Relaxed structures from a DFT study of C on Ga's site at the coherent twin boundary on (111) in GaAs (F-43m); a rotation twin

They can include metastable forms, forms that only their symmetry keeps from distorting, and reference structures, such as a clean host or a free molecule. Many lattices were held, and may come from another functional. Learned potentials proposed many of the starting structures, and made any amorphous part.

A periodic cell with the fault and a point defect at one site (120 As, 1 C and 119 Ga atoms, charge +1), relaxed in r2SCAN:
240
Lattice="12.0318 -6.9465 0 0 13.8931 0 0 0 32.7749" pbc="T T T"
Ga 10.056 -3.488 0.026
Ga 5.993 3.46 0.025
Ga 2.009 10.452 0.025
As 4.026 -0.006 2.432
As 2.01 3.486 2.432
As 12.026 6.941 2.432
As 6.036 -3.481 2.451
As 10.078 -3.5 2.509
As 8.04 -0.008 2.451
As 5.975 3.447 2.509
As 10.018 3.465 2.45
As 8.013 6.938 2.451
As 0.006 6.963 2.451
As 4.016 6.963 2.45
As 2.011 10.474 2.509
Ga 6.034 -1.164 3.249
Ga 2.011 5.803 3.249
Ga 10.02 5.782 3.249
Ga 8.043 -4.641 3.274
Ga 10.048 -1.165 3.274
Ga 2.011 -1.071 3.302
Ga 0.081 2.272 3.303
Ga 3.941 2.272 3.303
Ga 8.011 2.306 3.274
Ga 6.005 5.781 3.274
Ga 0.005 9.281 3.274
Ga 4.017 9.281 3.273
As 8.091 -4.657 5.727
As 6.05 -1.176 5.702
As 10.086 -1.202 5.727
As 7.961 2.289 5.726
As 5.967 5.744 5.727
As 2.011 5.822 5.702
As 10.002 5.771 5.702
As 0.016 9.33 5.727
As 4.006 9.33 5.726
As 2.01 -0.836 5.824
As 0.283 2.154 5.824
As 3.737 2.153 5.824
Ga 8.057 -2.333 6.547
C 2.011 1.158 6.521
Ga 10.032 1.158 6.546
Ga 7.997 4.612 6.548
Ga 2.012 8.138 6.547
Ga 6.022 8.103 6.546
Ga 4.02 -2.22 6.567
Ga 5.94 1.104 6.567
Ga 0.091 4.587 6.567
Ga 3.931 4.586 6.566
Ga 10.113 8.052 6.567
Ga 0.001 11.673 6.567
As 2.01 1.156 8.661
As 4.028 -2.321 9.015
As 8.025 -2.318 9.01
As 6.029 1.144 9.015
As 10.029 1.155 9.007
As 0.008 4.643 9.015
As 4.009 4.644 9.015
As 8.023 4.628 9.01
As 12.02 4.625 9.015
As 2.008 8.103 9.01
As 6.018 8.103 9.006
As 10.019 8.092 9.015
Ga 2.008 -1.146 9.728
Ga 0.015 2.306 9.728
Ga 4.002 2.307 9.728
Ga 6.025 -1.164 9.849
Ga 10.021 -1.156 9.833
Ga 8.032 2.317 9.833
Ga 2.008 5.794 9.849
Ga 6.026 5.792 9.833
Ga 10.022 5.783 9.849
Ga 0.002 9.251 9.833
Ga 4.013 9.251 9.833
Ga 8.015 9.264 9.833
As 2.005 -1.122 12.203
As 0.033 2.294 12.203
As 3.978 2.294 12.203
As 6.02 -1.162 12.291
As 10.033 -1.16 12.278
As 8.018 2.308 12.278
As 12.029 2.319 12.278
As 2.005 5.791 12.29
As 6.009 5.787 12.278
As 10.022 5.785 12.29
As 4.014 9.266 12.278
As 8.024 9.255 12.278
Ga 10.049 -3.489 13.058
Ga 0.004 0 13.079
Ga 4.005 0.001 13.079
Ga 8.026 -0.006 13.104
Ga 2.005 3.465 13.079
Ga 5.993 3.458 13.058
Ga 10.021 3.469 13.105
Ga 8.016 6.941 13.104
Ga 0 6.95 13.105
Ga 4.009 6.95 13.104
Ga 2.005 10.444 13.058
Ga 6.021 10.415 13.105
As 10.038 -3.483 15.521
As 0.002 0.001 15.534
As 4.003 0.001 15.534
As 2.002 3.466 15.534
As 5.998 3.464 15.52
As 2.003 10.435 15.521
As 8.021 -0.003 15.553
As 12.029 0.002 15.553
As 10.021 3.471 15.553
As 4.007 6.948 15.553
As 8.016 6.944 15.553
As 6.015 10.417 15.553
Ga 4.007 -2.313 16.362
Ga 8.03 -2.324 16.358
Ga 2.002 1.156 16.367
Ga 6.009 1.155 16.362
Ga 10.023 1.156 16.376
Ga 0 4.627 16.362
Ga 4.004 4.627 16.362
Ga 8.006 4.623 16.357
Ga 12.03 4.634 16.362
Ga 2.002 8.116 16.358
Ga 6.012 8.103 16.376
Ga 10.027 8.102 16.361
As 10.024 -5.789 18.817
As 4.005 -2.314 18.818
As 8.023 -2.319 18.815
As 12.028 -2.317 18.817
As 2.001 1.158 18.821
As 6.009 1.158 18.818
As 10.022 1.158 18.828
As 4.005 4.629 18.818
As 8.01 4.627 18.815
As 12.028 4.633 18.818
As 2.001 8.111 18.815
As 6.011 8.104 18.828
Ga 12.028 -4.631 19.643
Ga 6.014 -1.16 19.634
Ga 10.024 -1.16 19.642
Ga 4.005 2.315 19.643
Ga 8.014 2.314 19.642
Ga 12.027 2.318 19.642
Ga 2.001 5.792 19.634
Ga 6.009 5.787 19.642
Ga 10.019 5.787 19.634
Ga 4.005 9.264 19.642
Ga 8.019 9.261 19.642
Ga 2.001 12.736 19.643
As 12.028 -4.63 22.098
As 2.001 -1.156 22.098
As 6.013 -1.157 22.092
As 10.023 -1.157 22.097
As 4.005 2.316 22.098
As 8.016 2.316 22.097
As 12.027 2.318 22.097
As 2.001 5.791 22.092
As 6.01 5.789 22.097
As 10.021 5.789 22.092
As 4.006 9.264 22.097
As 8.018 9.263 22.097
Ga 6.012 -3.472 22.921
Ga 10.022 -3.473 22.921
Ga 4.008 0 22.922
Ga 8.016 0 22.921
Ga 12.028 0.001 22.921
Ga 2 3.477 22.922
Ga 6.011 3.474 22.921
Ga 10.021 3.475 22.921
Ga 4.005 6.948 22.921
Ga 8.017 6.946 22.921
Ga 12.025 6.946 22.922
Ga 2.001 10.421 22.922
As 6.013 -3.471 25.393
As 10.024 -3.471 25.393
As 4.01 0.001 25.396
As 8.018 0.002 25.394
As 12.03 0.002 25.394
As 2.003 3.478 25.396
As 6.013 3.475 25.392
As 10.024 3.476 25.394
As 4.007 6.948 25.394
As 8.019 6.948 25.394
As 12.026 6.947 25.396
As 2.003 10.422 25.393
Ga 8.019 -4.628 26.212
Ga 12.029 -4.629 26.212
Ga 2.003 -1.156 26.212
Ga 6.016 -1.157 26.22
Ga 10.024 -1.156 26.212
Ga 4.009 2.318 26.212
Ga 8.019 2.318 26.212
Ga 12.03 2.317 26.212
Ga 2.003 5.794 26.22
Ga 6.014 5.791 26.212
Ga 10.022 5.789 26.22
Ga 4.008 9.264 26.212
As 8.021 -4.629 28.671
As 12.03 -4.629 28.671
As 2.005 -1.158 28.671
As 6.022 -1.159 28.683
As 10.027 -1.156 28.671
As 4.012 2.318 28.671
As 8.021 2.317 28.671
As 2.005 5.797 28.683
As 6.016 5.79 28.671
As 10.021 5.787 28.683
As 0 9.264 28.671
As 4.011 9.264 28.671
Ga 10.025 -5.786 29.489
Ga 4.011 -2.315 29.488
Ga 8.031 -2.319 29.5
Ga 2.006 1.16 29.478
Ga 6.018 1.16 29.488
Ga 10.027 1.16 29.484
Ga -0.001 4.634 29.489
Ga 4.012 4.634 29.488
Ga 8.012 4.628 29.5
Ga 2.006 8.117 29.5
Ga 6.016 8.106 29.484
Ga 0 11.577 29.488
As 2.008 1.159 31.939
As 10.029 1.159 31.944
As 6.019 8.106 31.944
As 4.019 -2.317 31.952
As 8.045 -2.327 31.969
As 6.024 1.156 31.952
As 0.003 4.638 31.952
As 4.014 4.638 31.952
As 8.004 4.62 31.969
As 12.03 4.629 31.952
As 2.008 8.13 31.969
As 10.025 8.103 31.952
Ga 0.003 0 32.744
Ga 4.015 0.001 32.744
Ga 2.009 3.476 32.744
Ga 6.029 -3.475 32.765
Ga 8.032 -0.006 32.765
Ga 10.021 3.471 32.765
Ga 8.017 6.941 32.765
Ga 0.005 6.957 32.765
Ga 4.012 6.958 32.765

A periodic cell with the fault and a point defect at one site (120 As, 1 C and 119 Ga atoms, charge +1), relaxed in r2SCAN:
240
Lattice="12.0318 -6.9465 0 0 13.8931 0 0 0 32.7749" pbc="T T T"
Ga 6.019 -3.468 -0.001
Ga 10.032 -3.477 -0.001
Ga 10.024 3.469 -0.001
Ga 0.007 6.945 -0.001
Ga 8.017 6.945 -0.001
Ga 2.005 10.425 -0.001
As 4.012 -0.01 2.433
As 1.998 3.478 2.433
As 6.025 3.478 2.433
As 6.019 -3.463 2.466
As 10.036 -3.48 2.465
As 0 -0.001 2.453
As 8.024 -0.001 2.453
As 10.02 3.466 2.465
As 0.012 6.943 2.466
As 4.012 6.948 2.454
As 8.013 6.943 2.465
As 2.005 10.43 2.465
Ga 4.012 2.315 3.185
Ga 8.023 -4.631 3.276
Ga 10.031 -1.16 3.266
Ga 2.007 -1.142 3.282
Ga 6.018 -1.141 3.282
Ga 0.015 2.307 3.282
Ga 8.009 2.307 3.282
Ga 2.022 5.781 3.282
Ga 6.004 5.781 3.282
Ga 10.025 5.787 3.266
Ga 0.002 9.262 3.276
Ga 4.012 9.266 3.266
As 4.012 2.316 5.637
As 8.023 -4.631 5.738
As 10.026 -1.156 5.723
As 10.031 5.791 5.723
As 0.001 9.262 5.738
As 4.012 9.259 5.723
As 2.013 -1.13 5.756
As 6.011 -1.13 5.756
As 0.028 2.308 5.756
As 7.996 2.308 5.756
As 2.027 5.77 5.756
As 5.997 5.77 5.756
Ga 10.039 -5.788 6.548
Ga 8.018 -2.306 6.548
Ga 12.03 -2.313 6.54
Ga 10.018 1.158 6.548
Ga 8.027 4.634 6.54
Ga 2.012 8.096 6.548
Ga 6.013 8.095 6.548
Ga 0.007 11.587 6.548
Ga 4.013 11.574 6.54
Ga 2.076 1.198 6.581
Ga 5.949 1.198 6.581
Ga 4.012 4.552 6.581
As 10.092 -5.768 9.016
As 7.971 -2.269 9.015
As 12.004 -2.299 9.009
As 9.961 1.178 9.016
As 8.051 4.648 9.009
As 2.02 8.038 9.016
As 6.001 8.038 9.016
As 4.011 11.545 9.009
As 0.051 11.624 9.016
As 2.285 1.32 9.119
As 5.736 1.32 9.118
As 4.011 4.307 9.119
Ga 8.021 -4.631 9.828
Ga 9.996 -1.141 9.842
C 4.009 2.314 9.825
Ga 10.057 5.806 9.842
Ga 4.01 9.228 9.842
Ga -0.001 9.262 9.828
Ga 2.084 -1.112 9.855
Ga 5.938 -1.112 9.855
Ga 0.079 2.36 9.856
Ga 7.942 2.36 9.855
Ga 2.006 5.698 9.855
Ga 6.015 5.698 9.855
As 4.01 2.316 11.935
As 8.021 -4.63 12.276
As 12.021 -4.633 12.289
As 6.023 -1.165 12.288
As 10.021 -1.154 12.287
As 8.031 2.314 12.288
As 2.002 5.8 12.289
As 6.019 5.8 12.288
As 10.031 5.792 12.287
As 0 9.263 12.276
As 4.011 9.257 12.287
As 1.998 12.728 12.289
Ga 4.01 0.015 13.003
Ga 2.017 3.466 13.003
Ga 6.003 3.467 13.002
Ga 12.03 -6.947 13.112
Ga 10.016 -3.467 13.105
Ga 8.022 0 13.112
Ga 12.021 0.006 13.105
Ga 10.037 3.479 13.105
Ga 4.01 6.948 13.112
Ga 8.031 6.953 13.105
Ga 2.005 10.408 13.105
Ga 6.016 10.409 13.105
As 4.01 0.04 15.479
As 2.039 3.454 15.479
As 5.981 3.454 15.479
As 6.018 -3.47 15.551
As 10.027 -3.477 15.551
As -0.001 0.001 15.557
As 8.02 0 15.558
As 10.024 3.469 15.551
As 0.003 6.948 15.551
As 4.01 6.947 15.558
As 8.016 6.948 15.551
As 2.002 10.423 15.551
Ga 4.01 -2.289 16.33
Ga 0.021 4.618 16.331
Ga 7.998 4.618 16.33
Ga 8.024 -2.315 16.376
Ga 2.01 1.161 16.356
Ga 6.009 1.162 16.356
Ga 10.027 1.154 16.376
Ga 4.01 4.625 16.356
Ga 12.027 4.631 16.376
Ga 2.006 8.108 16.376
Ga 6.013 8.108 16.376
Ga 10.023 8.101 16.376
As 4.009 -2.3 18.793
As 8.021 -2.316 18.825
As 2.008 1.16 18.81
As 6.01 1.16 18.81
As 10.026 1.156 18.825
As 0.012 4.623 18.793
As 4.009 4.626 18.81
As 8.006 4.623 18.793
As 12.029 4.631 18.825
As 2.004 8.106 18.825
As 6.014 8.106 18.825
As 10.024 8.103 18.825
Ga 2.005 -1.155 19.635
Ga 6.013 -1.154 19.635
Ga 10.036 -1.165 19.63
Ga 0.002 2.315 19.635
Ga 4.009 2.315 19.642
Ga 8.016 2.314 19.635
Ga 12.03 2.315 19.646
Ga 2.006 5.785 19.635
Ga 6.012 5.785 19.635
Ga 10.013 5.782 19.63
Ga 4.009 9.274 19.63
Ga 8.02 9.261 19.646
As 2.005 -1.157 22.089
As 6.013 -1.157 22.089
As 10.031 -1.162 22.086
As 0 2.315 22.089
As 4.009 2.315 22.095
As 8.018 2.315 22.089
As 12.03 2.315 22.097
As 2.004 5.786 22.09
As 6.014 5.786 22.089
As 10.02 5.785 22.086
As 4.009 9.268 22.086
As 8.02 9.261 22.097
Ga 6.014 -3.472 22.919
Ga 10.026 -3.475 22.919
Ga 4.009 -0.001 22.921
Ga 8.022 -0.002 22.911
Ga 2.004 3.472 22.921
Ga 6.014 3.472 22.921
Ga 10.023 3.472 22.918
Ga 0 6.944 22.919
Ga 4.009 6.948 22.911
Ga 8.018 6.944 22.919
Ga 12.028 6.944 22.911
Ga 2.004 10.421 22.918
As 10.026 -3.473 25.389
As 4.01 -0.002 25.391
As 8.021 -0.001 25.383
As 2.004 3.473 25.391
As 6.016 3.473 25.391
As 10.026 3.473 25.389
As -0.001 6.946 25.389
As 4.01 6.946 25.384
As 8.021 6.946 25.389
As 2.005 10.419 25.389
As 6.015 10.419 25.389
As -0.001 13.892 25.383
Ga 8.021 -4.631 26.211
Ga 12.03 -4.633 26.21
Ga 6.018 -1.159 26.21
Ga 10.025 -1.157 26.21
Ga 4.011 2.315 26.21
Ga 8.022 2.314 26.21
Ga 2.006 5.79 26.21
Ga 6.015 5.79 26.21
Ga 10.028 5.789 26.21
Ga 0 9.262 26.211
Ga 4.01 9.26 26.21
Ga 2.004 12.734 26.21
As 8.021 -4.632 28.67
As 12.03 -4.632 28.668
As 6.017 -1.16 28.668
As 10.024 -1.157 28.668
As 4.011 2.315 28.667
As 8.023 2.314 28.668
As 2.005 5.79 28.669
As 6.017 5.79 28.668
As 10.029 5.79 28.667
As 0 9.261 28.67
As 4.011 9.259 28.668
As 2.004 12.733 28.668
Ga 10.025 -5.789 29.49
Ga 8.023 -2.317 29.49
Ga 12.03 -2.315 29.482
Ga 2.005 1.157 29.482
Ga 6.017 1.156 29.482
Ga 10.028 1.157 29.49
Ga 4.011 4.632 29.483
Ga 8.025 4.632 29.482
Ga 2.006 8.105 29.491
Ga 6.017 8.105 29.49
Ga 0 11.576 29.49
Ga 4.011 11.574 29.482
As 12.028 -2.313 31.943
As 2.005 1.156 31.942
As 6.018 1.156 31.942
As 4.012 4.632 31.943
As 8.027 4.633 31.943
As 4.012 11.571 31.943
As 8.026 -2.318 31.954
As 10.031 1.155 31.954
As 12.029 4.629 31.954
As 2.007 8.107 31.954
As 6.016 8.108 31.954
As 10.024 8.102 31.954
Ga 4.012 -0.007 32.748
Ga 2.001 3.476 32.748
Ga 6.023 3.476 32.748
Ga 0.002 0 32.764
Ga 8.022 0 32.764
Ga 4.012 6.946 32.765

A periodic cell with the fault and a point defect at one site (120 As, 1 C and 119 Ga atoms, charge +1), relaxed in r2SCAN:
240
Lattice="12.0318 -6.9465 0 0 13.8931 0 0 0 32.7749" pbc="T T T"
Ga 6.019 -3.455 -0.002
Ga 10.042 -3.483 -0.003
Ga 4.011 0.089 0.033
Ga 2.083 3.429 0.032
Ga 5.94 3.429 0.033
Ga 10.013 3.463 -0.002
Ga 0.017 6.939 -0.002
Ga 8.006 6.94 -0.002
Ga 2.005 10.438 -0.002
As 8.045 -0.014 2.436
As 12.007 6.932 2.435
As 4.01 6.975 2.436
As 10.088 -3.497 2.451
As 6.006 -3.409 2.451
As 9.966 3.449 2.451
As 0.051 6.906 2.451
As 7.97 6.907 2.451
As 2.015 10.484 2.451
As 4.01 0.318 2.559
As 2.282 3.313 2.558
As 5.739 3.314 2.559
Ga 8.022 -4.63 3.27
Ga 10.055 -1.174 3.265
Ga 2.006 -1.068 3.287
Ga 6.014 -1.068 3.288
Ga 0.079 2.272 3.287
C 4.012 2.315 3.267
Ga 7.943 2.272 3.288
Ga 2.082 5.742 3.288
Ga 5.94 5.744 3.288
Ga 9.998 5.772 3.265
Ga 0 9.262 3.27
Ga 4.011 9.295 3.265
As 4.01 2.315 5.379
As 8.02 -4.63 5.717
As 12.019 -4.631 5.719
As 6.021 -1.169 5.721
As 10.03 -1.16 5.711
As 8.033 2.317 5.72
As 1.998 5.798 5.72
As 6.023 5.799 5.72
As 10.022 5.787 5.711
As 0 9.261 5.717
As 4.01 9.267 5.711
As 1.999 12.724 5.72
Ga 2.015 1.163 6.443
Ga 6.007 1.163 6.444
Ga 4.011 4.619 6.443
Ga 8.035 -2.318 6.547
Ga 12.03 -2.314 6.544
Ga 10.036 1.148 6.547
Ga 8.024 4.633 6.544
Ga 12.018 4.627 6.546
Ga 2.009 8.117 6.547
Ga 6.012 8.118 6.547
Ga 10.016 8.095 6.546
Ga 4.01 11.575 6.544
As 2.035 1.175 8.933
As 5.985 1.175 8.934
As 4.01 4.596 8.933
As 10.028 -5.788 9.005
As 8.019 -2.314 9.006
As 12.028 -2.314 9.001
As 10.023 1.158 9.006
As 8.024 4.633 9.001
As 2.005 8.102 9.005
As 6.014 8.102 9.006
As 0.001 11.58 9.005
As 4.01 11.573 9.001
Ga 8.02 -4.632 9.829
Ga 10.023 -1.157 9.83
Ga 2.01 -1.141 9.798
Ga 6.009 -1.141 9.798
Ga 0.017 2.311 9.797
Ga 4.009 2.315 9.825
Ga 8.002 2.311 9.798
Ga 2.017 5.775 9.798
Ga 6.002 5.775 9.798
Ga 10.028 5.79 9.829
Ga -0.001 9.262 9.829
Ga 4.009 9.259 9.83
As 8.021 -4.631 12.276
As 10.027 -1.159 12.277
As 2.005 -1.147 12.255
As 6.015 -1.147 12.255
As 0.008 2.31 12.255
As 4.01 2.315 12.272
As 8.012 2.31 12.255
As 2.014 5.784 12.255
As 6.006 5.783 12.255
As 10.024 5.788 12.276
As -0.001 9.262 12.276
As 4.01 9.264 12.277
Ga 6.015 -3.465 13.086
Ga 10.033 -3.478 13.086
Ga 0 0.001 13.091
Ga 4.01 -0.001 13.09
Ga 8.019 0.001 13.091
Ga 2.004 3.473 13.089
Ga 6.015 3.473 13.09
Ga 10.018 3.469 13.086
Ga 0.007 6.942 13.086
Ga 4.01 6.945 13.091
Ga 8.012 6.942 13.086
Ga 2.004 10.429 13.086
As 6.015 -3.469 15.542
As 10.03 -3.475 15.542
As 0 0 15.545
As 4.01 0.001 15.545
As 8.021 0 15.546
As 2.005 3.473 15.545
As 6.015 3.473 15.545
As 10.022 3.471 15.542
As 0.003 6.944 15.542
As 4.01 6.946 15.545
As 8.017 6.944 15.542
As 2.005 10.424 15.542
Ga 4.01 -2.314 16.368
Ga 8.023 -2.317 16.363
Ga 2.005 1.158 16.367
Ga 6.015 1.158 16.367
Ga 10.028 1.156 16.363
Ga 0.001 4.63 16.368
Ga 4.01 4.631 16.367
Ga 8.019 4.63 16.368
Ga 12.029 4.63 16.363
Ga 2.005 8.107 16.363
Ga 6.015 8.107 16.363
Ga 10.024 8.103 16.363
As 10.026 -5.79 18.821
As 4.011 -2.314 18.826
As 8.023 -2.316 18.821
As 2.006 1.158 18.824
As 6.016 1.158 18.824
As 10.028 1.157 18.821
As 0.001 4.631 18.826
As 4.011 4.631 18.824
As 8.02 4.631 18.826
As 2.006 8.106 18.821
As 6.016 8.106 18.821
As -0.001 11.577 18.821
Ga 8.021 -4.631 19.642
Ga 2.003 -1.158 19.643
Ga 6.018 -1.158 19.643
Ga 10.026 -1.158 19.642
Ga -0.001 2.314 19.643
Ga 4.01 2.315 19.644
Ga 8.022 2.314 19.643
Ga 2.006 5.79 19.643
Ga 6.015 5.79 19.643
Ga 10.026 5.789 19.642
Ga 0 9.262 19.642
Ga 4.01 9.262 19.642
As 8.022 -4.631 22.1
As 2.004 -1.157 22.102
As 6.019 -1.157 22.102
As 10.028 -1.158 22.1
As 0 2.313 22.102
As 4.011 2.315 22.102
As 8.022 2.313 22.102
As 2.008 5.79 22.101
As 6.015 5.79 22.102
As 10.027 5.789 22.1
As 0.001 9.262 22.1
As 4.011 9.262 22.1
Ga 6.016 -3.473 22.922
Ga 10.027 -3.473 22.923
Ga 4.011 -0.002 22.922
Ga 8.024 -0.002 22.93
Ga 2.004 3.474 22.922
Ga 6.017 3.474 22.922
Ga 10.026 3.474 22.923
Ga 0 6.946 22.922
Ga 4.011 6.949 22.93
Ga 8.022 6.946 22.922
Ga 12.029 6.945 22.931
Ga 2.006 10.42 22.923
As 6.018 -3.473 25.397
As 10.028 -3.474 25.397
As 4.012 -0.002 25.397
As 8.029 -0.003 25.408
As 2.005 3.474 25.397
As 6.019 3.474 25.397
As 10.028 3.473 25.397
As 0.002 6.947 25.397
As 8.022 6.947 25.397
As 12.027 6.943 25.409
As 4.012 6.954 25.409
As 2.007 10.421 25.397
Ga 8.023 -4.631 26.213
Ga 2.007 -1.159 26.217
Ga 6.018 -1.159 26.217
Ga 10.038 -1.163 26.228
Ga 0 2.317 26.217
Ga 4.012 2.316 26.207
Ga 8.024 2.316 26.217
Ga 2.006 5.79 26.216
Ga 6.019 5.79 26.217
Ga 10.018 5.783 26.229
Ga 0.002 9.262 26.213
Ga 4.012 9.274 26.228
As 8.022 -4.631 28.672
As 12.028 -4.634 28.679
As 6.022 -1.16 28.678
As 10.049 -1.17 28.695
As 4.012 2.315 28.667
As 8.027 2.313 28.678
As 2.006 5.794 28.678
As 6.017 5.794 28.679
As 10.006 5.776 28.696
As 0.001 9.262 28.672
As 4.012 9.287 28.696
As 2.002 12.733 28.679
Ga 4.012 -2.285 29.527
Ga 8.032 -2.317 29.491
Ga 2.006 1.157 29.472
Ga 6.018 1.157 29.472
Ga 10.035 1.151 29.491
Ga 0.028 4.616 29.527
Ga 4.012 4.633 29.472
Ga 7.995 4.616 29.528
Ga 12.024 4.628 29.491
Ga 2.01 8.114 29.491
Ga 6.015 8.114 29.491
Ga 10.021 8.098 29.491
As 1.995 1.151 31.935
As 6.026 1.152 31.936
As 4.011 4.643 31.935
As 4.012 -2.261 32.012
As 8.036 -2.321 31.951
As 10.039 1.149 31.951
As 0.048 4.604 32.011
As 7.975 4.604 32.012
As 12.019 4.624 31.951
As 2.007 8.119 31.951
As 6.015 8.12 31.951
As 10.015 8.096 31.951
Ga 8.033 -0.006 32.755
Ga 12.02 6.939 32.754
Ga 4.011 6.96 32.755
